Relaxed structures: Fm-3m Fe3Si(111) on Fddd TiSi2(001)

4 cells of Fe3Si(111) on 3 of TiSi2(001), with [1-10] along [010]; the film is strained by +4.3% and +3.7% in the plane and −4.4% along its normal. The learned potential PET-MAD placed the film on the substrate, for up to three pairs of terminations. DFT then relaxed up to 6 Å on each side of the interface, with the rest of the substrate held and the rest of the film rigid, and the same atoms of each slab alone.

The interface (48 Fe, 52 Si and 18 Ti atoms), relaxed in r2SCAN+rVV10:
118
Lattice="7.1139 4.1312 0 -7.1555 4.1312 0 0 0 38.4" pbc="T T F"
Si -2.375 1.488 7.228
Si 2.381 1.488 7.228
Si -0.024 2.642 7.23
Ti -2.403 4.13 7.206
Ti 2.353 4.13 7.206
Ti 7.11 4.13 7.206
Si -0.018 5.619 7.228
Si -2.423 6.773 7.23
Si 2.333 6.773 7.23
Si 0.021 1.376 9.336
Si -2.422 2.752 9.335
Si 2.334 2.752 9.335
Ti -4.778 4.131 9.309
Ti -0.022 4.131 9.309
Ti 4.735 4.131 9.309
Si -2.378 5.507 9.336
Si 2.378 5.507 9.336
Si -0.065 6.883 9.335
Ti -1.2 2.065 11.444
Ti 3.556 2.065 11.444
Si -3.562 3.47 11.441
Si 1.195 3.47 11.441
Si 5.951 3.47 11.441
Si -5.997 4.792 11.441
Si -1.241 4.792 11.441
Si 3.515 4.792 11.441
Ti 1.157 6.197 11.444
Ti -3.558 2.054 13.516
Ti 1.138 2.082 13.548
Si -3.645 4.82 13.523
Si -5.942 3.458 13.563
Si -1.124 3.469 13.567
Si 3.524 3.475 13.592
Si 1.134 4.79 13.649
Si 5.91 4.79 13.575
Ti -1.21 6.188 13.59
Si 2.404 1.477 15.588
Ti -2.401 4.151 15.595
Si 2.296 6.804 15.568
Si 4.72 2.816 15.695
Si 4.756 5.483 15.66
Ti 0.022 0.02 15.764
Si -0.007 2.725 15.898
Ti 2.347 4.162 15.916
Si 0.021 5.55 15.908
Ti -4.681 4.122 17.538
Si -2.428 2.745 17.585
Si -2.423 5.535 17.609
Ti 4.768 4.151 17.891
Si 0.071 1.318 18.066
Si -0.018 7.004 18.09
Ti -0.253 4.146 18.215
Si 2.919 2.149 18.889
Si 2.903 6.101 18.886
Fe 1.899 4.126 19.393
Fe -1.647 2.012 19.55
Fe -1.693 6.283 19.596
Fe -5.449 4.132 19.695
Fe -2.966 4.129 20.173
Fe 0.732 2.171 20.269
Fe 0.713 6.092 20.256
Fe 4.125 4.151 20.392
Fe 6.57 4.124 20.747
Fe -0.59 4.129 20.932
Fe 3.051 2.044 21.158
Fe 3.026 6.227 21.158
Si 1.8 4.131 21.832
Si -1.731 2.057 21.88
Si -1.768 6.191 21.899
Si -5.274 4.134 21.974
Fe 0.635 2.067 22.665
Fe -2.925 4.121 22.662
Fe 4.177 4.13 22.745
Fe 0.609 6.183 22.658
Fe -0.569 4.121 23.43
Fe 6.568 4.12 23.405
Fe 2.993 2.042 23.503
Fe 2.966 6.202 23.503
Fe -1.756 2.047 24.226
Fe 1.797 4.117 24.222
Fe -1.775 6.184 24.233
Fe -5.344 4.116 24.271
Si 0.611 2.046 25.088
Si -2.967 4.111 25.088
Si 4.168 4.111 25.088
Si 0.59 6.177 25.088
Fe 2.989 2.046 25.861
Fe -0.589 4.111 25.861
Fe 6.546 4.111 25.861
Fe 2.968 6.177 25.861
Fe -1.768 2.046 26.635
Fe -5.345 4.111 26.635
Fe 1.789 4.111 26.635
Fe -1.788 6.177 26.635
Fe 0.611 2.046 27.409
Fe -2.967 4.111 27.409
Fe 4.168 4.111 27.409
Fe 0.59 6.177 27.409
Si 2.989 2.046 28.183
Si -0.589 4.111 28.183
Si 6.546 4.111 28.183
Si 2.968 6.177 28.183
Fe -1.768 2.046 28.956
Fe -5.345 4.111 28.956
Fe 1.789 4.111 28.956
Fe -1.788 6.177 28.956
Fe 0.611 2.046 29.73
Fe -2.967 4.111 29.73
Fe 4.168 4.111 29.73
Fe 0.59 6.177 29.73
Fe 2.989 2.046 30.504
Fe -0.589 4.111 30.504
Fe 6.546 4.111 30.504
Fe 2.968 6.177 30.504
Si -1.768 2.046 31.277
Si -5.345 4.111 31.277
Si 1.789 4.111 31.277
Si -1.788 6.177 31.277

The strained slab of Fm-3m Fe3Si(111) alone (48 Fe and 16 Si atoms), relaxed in r2SCAN+rVV10:
64
Lattice="7.1139 4.1312 0 -7.1555 4.1312 0 0 0 25.6" pbc="T T F"
Fe -1.733 2.076 6.872
Fe -5.311 4.141 6.872
Fe 1.824 4.141 6.872
Fe -1.754 6.207 6.872
Fe 0.655 2.07 7.708
Fe -2.923 4.135 7.708
Fe 4.212 4.135 7.708
Fe 0.634 6.201 7.708
Fe 3.038 2.065 8.211
Fe -0.54 4.131 8.211
Fe 6.595 4.131 8.211
Fe 3.017 6.196 8.211
Si -1.714 2.063 9.26
Si -5.292 4.129 9.26
Si 1.843 4.129 9.26
Si -1.735 6.195 9.26
Fe 0.654 2.062 10.032
Fe -2.924 4.128 10.032
Fe 4.211 4.128 10.032
Fe 0.633 6.193 10.032
Fe 3.03 2.06 10.773
Fe -0.548 4.125 10.773
Fe 6.587 4.125 10.773
Fe 3.009 6.191 10.773
Fe -1.722 2.057 11.567
Fe -5.3 4.122 11.567
Fe 1.835 4.122 11.567
Fe -1.743 6.188 11.567
Si 0.648 2.056 12.413
Si -2.93 4.122 12.413
Si 4.205 4.122 12.413
Si 0.627 6.187 12.413
Fe 3.026 2.056 13.187
Fe -0.552 4.122 13.187
Fe 6.583 4.122 13.187
Fe 3.005 6.187 13.187
Fe -1.73 2.056 13.961
Fe -5.308 4.122 13.961
Fe 1.827 4.122 13.961
Fe -1.751 6.187 13.961
Fe 0.648 2.056 14.734
Fe -2.93 4.122 14.734
Fe 4.205 4.122 14.734
Fe 0.627 6.187 14.734
Si 3.026 2.056 15.508
Si -0.552 4.122 15.508
Si 6.583 4.122 15.508
Si 3.005 6.187 15.508
Fe -1.73 2.056 16.282
Fe -5.308 4.122 16.282
Fe 1.827 4.122 16.282
Fe -1.751 6.187 16.282
Fe 0.648 2.056 17.055
Fe -2.93 4.122 17.055
Fe 4.205 4.122 17.055
Fe 0.627 6.187 17.055
Fe 3.026 2.056 17.829
Fe -0.552 4.122 17.829
Fe 6.583 4.122 17.829
Fe 3.005 6.187 17.829
Si -1.73 2.056 18.603
Si -5.308 4.122 18.603
Si 1.827 4.122 18.603
Si -1.751 6.187 18.603

The interface (48 Fe, 52 Si and 18 Ti atoms), relaxed in r2SCAN+rVV10:
118
Lattice="7.1139 4.1312 0 -7.1555 4.1312 0 0 0 38.4" pbc="T T F"
Ti -2.403 4.13 7.228
Ti 2.353 4.13 7.228
Ti 7.11 4.13 7.228
Si -2.375 1.488 7.25
Si 2.381 1.488 7.25
Si -0.024 2.642 7.252
Si -0.018 5.619 7.25
Si -2.423 6.773 7.252
Si 2.333 6.773 7.252
Ti -4.778 4.131 9.331
Ti -0.022 4.131 9.331
Ti 4.735 4.131 9.331
Si 0.021 1.376 9.359
Si -2.422 2.752 9.357
Si 2.334 2.752 9.357
Si -2.378 5.507 9.359
Si 2.378 5.507 9.359
Si -0.065 6.883 9.357
Ti -1.2 2.065 11.466
Ti 3.556 2.065 11.466
Si -3.562 3.47 11.463
Si 1.195 3.47 11.463
Si 5.951 3.47 11.463
Si -5.997 4.792 11.464
Si -1.241 4.792 11.464
Si 3.515 4.792 11.464
Ti 1.157 6.197 11.466
Ti 1.186 2.06 13.572
Si -5.964 3.452 13.585
Si -1.225 3.492 13.587
Si 3.594 3.466 13.584
Si -3.543 4.752 13.56
Si 1.111 4.827 13.585
Si 5.897 4.8 13.599
Ti -1.24 6.215 13.602
Ti 3.552 6.175 13.59
Si -0.208 2.712 15.644
Si -4.704 2.923 15.617
Si -4.553 5.478 15.613
Ti 2.251 4.068 15.659
Si -0.069 5.532 15.709
Ti 0.08 0.072 15.765
Si 4.742 5.388 15.795
Si 4.687 2.892 15.874
Ti -2.382 4.122 15.889
Si 1.425 2.235 17.337
Si 1.809 5.795 17.415
Ti -0.175 4.146 17.894
Si -2.538 2.142 18.014
Ti -4.757 4.096 18.049
Si -2.402 5.919 18.03
Si -0.243 6.969 18.101
Si -0.388 1.086 18.267
Ti 2.887 3.894 18.548
Fe -2.29 4.003 19.485
Fe 1.351 2.018 19.625
Fe 5.083 3.97 19.569
Fe 1.35 6.014 19.616
Fe -6.878 3.996 20.247
Fe 3.74 6.027 20.234
Fe -3.388 6.068 20.227
Fe 0.172 4.008 20.378
Si -4.558 3.991 20.96
Si -0.96 1.907 21.088
Si 2.587 3.986 21.139
Si -0.986 6.07 21.067
Fe -2.173 3.984 21.83
Fe 1.419 1.907 21.937
Fe 4.986 3.982 21.883
Fe 1.395 6.064 21.927
Fe 3.783 6.035 22.687
Fe -3.351 6.053 22.687
Fe 0.185 8.113 22.702
Fe 0.211 3.982 22.751
Fe -4.536 3.972 23.412
Fe -0.962 1.906 23.475
Fe 2.595 3.973 23.485
Fe -0.982 6.044 23.465
Si -2.163 3.975 24.246
Si 1.428 1.895 24.293
Si 4.974 3.969 24.277
Si 1.401 6.043 24.291
Fe 0.221 3.966 25.105
Fe -3.357 6.032 25.105
Fe 3.778 6.032 25.105
Fe 0.2 8.097 25.105
Fe -0.958 1.901 25.878
Fe -4.536 3.966 25.878
Fe 2.599 3.966 25.878
Fe -0.979 6.032 25.878
Fe 1.42 1.901 26.652
Fe -2.157 3.966 26.652
Fe 4.977 3.966 26.652
Fe 1.4 6.032 26.652
Si 0.221 3.966 27.426
Si -3.357 6.032 27.426
Si 3.778 6.032 27.426
Si 0.2 8.097 27.426
Fe -0.958 1.901 28.2
Fe -4.536 3.966 28.2
Fe 2.599 3.966 28.2
Fe -0.979 6.032 28.2
Fe 1.42 1.901 28.973
Fe -2.157 3.966 28.973
Fe 4.977 3.966 28.973
Fe 1.4 6.032 28.973
Fe 0.221 3.966 29.747
Fe -3.357 6.032 29.747
Fe 3.778 6.032 29.747
Fe 0.2 8.097 29.747
Si -0.958 1.901 30.521
Si -4.536 3.966 30.521
Si 2.599 3.966 30.521
Si -0.979 6.032 30.521
Fe 1.42 1.901 31.294
Fe -2.157 3.966 31.294
Fe 4.977 3.966 31.294
Fe 1.4 6.032 31.294

The strained slab of Fm-3m Fe3Si(111) alone (48 Fe and 16 Si atoms), relaxed in r2SCAN+rVV10:
64
Lattice="7.1139 4.1312 0 -7.1555 4.1312 0 0 0 25.6" pbc="T T F"
Fe 1.437 1.921 6.961
Fe -2.141 3.987 6.961
Fe 4.994 3.987 6.961
Fe 1.416 6.052 6.961
Fe -3.323 1.918 7.691
Fe -6.901 3.984 7.691
Fe 0.234 3.984 7.691
Fe -3.344 6.05 7.691
Si -0.944 1.917 8.311
Si -4.521 3.982 8.311
Si 2.613 3.982 8.311
Si -0.964 6.048 8.311
Fe 1.429 1.917 9.221
Fe -2.149 3.983 9.221
Fe 4.986 3.983 9.221
Fe 1.408 6.048 9.221
Fe 0.222 3.98 10.045
Fe -3.355 6.046 10.045
Fe 3.779 6.046 10.045
Fe 0.202 8.112 10.045
Fe -0.952 1.913 10.753
Fe -4.53 3.978 10.753
Fe 2.605 3.978 10.753
Fe -0.973 6.044 10.753
Si 1.425 1.913 11.587
Si -2.153 3.978 11.587
Si 4.981 3.978 11.587
Si 1.404 6.044 11.587
Fe 0.227 3.978 12.413
Fe -3.351 6.044 12.413
Fe 3.784 6.044 12.413
Fe 0.206 8.109 12.413
Fe -0.952 1.913 13.187
Fe -4.529 3.978 13.187
Fe 2.605 3.978 13.187
Fe -0.973 6.044 13.187
Fe 1.426 1.913 13.961
Fe -2.151 3.978 13.961
Fe 4.983 3.978 13.961
Fe 1.406 6.044 13.961
Si 0.227 3.978 14.734
Si -3.351 6.044 14.734
Si 3.784 6.044 14.734
Si 0.206 8.109 14.734
Fe -0.952 1.913 15.508
Fe -4.529 3.978 15.508
Fe 2.605 3.978 15.508
Fe -0.973 6.044 15.508
Fe 1.426 1.913 16.282
Fe -2.151 3.978 16.282
Fe 4.983 3.978 16.282
Fe 1.406 6.044 16.282
Fe 0.227 3.978 17.055
Fe -3.351 6.044 17.055
Fe 3.784 6.044 17.055
Fe 0.206 8.109 17.055
Si -0.952 1.913 17.829
Si -4.529 3.978 17.829
Si 2.605 3.978 17.829
Si -0.973 6.044 17.829
Fe 1.426 1.913 18.603
Fe -2.151 3.978 18.603
Fe 4.983 3.978 18.603
Fe 1.406 6.044 18.603
